Relaxed surfaces of SrRhBi2 (Cmcm)

Miller indices refer to the conventional cell with roughly a = 4.5 Å, b = 12.0 Å, c = 8.1 Å. A slab's termination, or an adsorbate's site, needn't be the most stable one. Unless it was free, the lattice is the bulk crystal's, which may come from another functional.

A (010) slab (12 Bi, 6 Rh and 6 Sr atoms), relaxed in r2SCAN+rVV10:
24
Lattice="4.3677 0 0 0 8.0343 0 0 0 31.6788" pbc="T T F"
Sr 0 6.026 7.944
Bi 2.184 0.412 8.566
Bi 2.184 3.605 8.566
Rh 0 2.009 9.385
Rh 2.184 6.026 10.409
Bi 0 4.363 11.066
Bi 0 7.688 11.066
Sr 2.184 2.009 12.008
Sr 2.184 6.026 13.676
Bi 0 0.364 14.619
Bi 0 3.653 14.619
Rh 2.184 2.009 15.317
Rh 0 6.026 16.362
Bi 2.184 4.381 17.06
Bi 2.184 7.67 17.06
Sr 0 2.009 18.003
Sr 0 6.026 19.671
Bi 2.184 0.346 20.613
Bi 2.184 3.671 20.613
Rh 0 2.009 21.27
Rh 2.184 6.026 22.294
Bi 0 4.429 23.113
Bi 0 7.622 23.113
Sr 2.184 2.009 23.735

A (001) slab (8 Bi, 4 Rh and 4 Sr atoms), relaxed in r2SCAN+rVV10:
16
Lattice="4.3677 0 0 2.1838 5.9729 0 0 0 30.7549" pbc="T T F"
Bi 4.368 4.301 7.958
Sr 4.368 0.976 8.978
Rh 2.184 3.581 9.608
Bi 4.368 4.256 11.066
Bi 2.184 1.74 11.698
Rh 4.368 2.396 13.431
Sr 2.184 5.161 13.366
Bi 2.184 1.764 15.036
Bi 4.368 4.209 15.718
Rh 2.184 3.577 17.324
Sr 4.368 0.812 17.389
Bi 4.368 4.233 19.057
Bi 2.184 1.717 19.689
Rh 4.368 2.392 21.147
Sr 2.184 4.997 21.777
Bi 2.184 1.672 22.797

A (112) slab (16 Bi, 8 Rh and 8 Sr atoms), relaxed in r2SCAN+rVV10:
32
Lattice="6.3596 0 0 2.9996 11.4829 0 0 0 25.3677" pbc="T T F"
Bi 3.829 1.645 7.617
Sr 5.745 4.485 8.154
Bi 5.491 8.006 8.162
Rh 5.751 10.715 8.339
Bi 2.66 6.329 8.444
Sr 8.779 9.838 8.448
Bi 0.933 1.305 8.959
Rh 2.445 3.61 9.177
Rh 3.997 7.629 10.638
Bi 5.448 10.001 10.841
Sr 4.111 1.427 10.985
Bi 3.99 4.867 11.119
Sr 7.133 6.812 11.214
Bi 7.235 3.442 11.442
Rh 0.82 0.665 11.828
Bi 8.744 9.7 11.93
Bi 3.975 7.164 13.437
Rh 2.539 4.716 13.539
Bi 2.484 1.94 13.926
Bi 5.729 0.514 14.249
Sr 5.586 10.052 14.154
Sr 5.609 3.954 14.383
Bi 7.271 6.863 14.526
Rh 8.723 9.235 14.73
Rh 0.915 1.771 16.19
Bi 2.427 4.076 16.409
Sr 3.941 7.026 16.92
Bi 3.7 10.535 16.924
Rh 6.968 6.149 17.029
Sr 3.975 0.896 17.214
Bi 7.228 8.858 17.205
Bi 5.89 3.736 17.751

A (170) slab (28 Bi, 14 Rh and 14 Sr atoms), relaxed in r2SCAN+rVV10:
56
Lattice="8.0343 0 0 0 16.4122 0 0 0 26.7419" pbc="T T F"
Bi 4.357 13.649 8.023
Bi 7.694 13.649 8.023
Sr 2.009 15.912 7.999
Rh 6.026 11.667 8.691
Bi 4.419 1.407 9.278
Bi 7.632 1.407 9.278
Sr 2.009 3.707 9.367
Rh 6.026 15.521 9.443
Sr 6.026 8.446 9.517
Bi 0.359 10.789 9.58
Bi 3.659 10.789 9.58
Rh 2.009 13.029 9.763
Rh 6.026 3.226 10.735
Bi 4.39 5.545 10.777
Bi 7.661 5.545 10.777
Rh 2.009 0.805 10.985
Sr 2.009 7.94 11.009
Bi 0.345 14.957 10.961
Bi 3.672 14.957 10.961
Sr 6.026 12.611 11.393
Bi 0.337 2.585 12.307
Bi 3.68 2.585 12.307
Rh 2.009 4.876 12.372
Rh 6.026 7.254 12.418
Sr 6.026 0.214 12.633
Sr 2.009 11.907 12.725
Bi 4.387 9.577 12.78
Bi 7.664 9.577 12.78
Sr 6.026 4.226 14.017
Bi 0.37 6.556 13.962
Bi 3.647 6.556 13.962
Sr 2.009 15.919 14.109
Rh 2.009 8.879 14.324
Rh 6.026 11.257 14.37
Bi 4.354 13.548 14.435
Bi 7.697 13.548 14.435
Sr 2.009 3.522 15.349
Sr 6.026 8.193 15.733
Bi 4.362 1.176 15.781
Bi 7.689 1.176 15.781
Rh 6.026 15.328 15.757
Bi 0.373 10.588 15.965
Bi 3.644 10.588 15.965
Rh 2.009 12.907 16.007
Rh 6.026 3.104 16.979
Bi 4.376 5.344 17.162
Bi 7.676 5.344 17.162
Sr 2.009 7.687 17.225
Rh 2.009 0.612 17.299
Sr 6.026 12.426 17.375
Bi 0.402 14.726 17.464
Bi 3.615 14.726 17.464
Rh 2.009 4.466 18.051
Sr 6.026 0.221 18.743
Bi 0.34 2.484 18.719
Bi 3.677 2.484 18.719
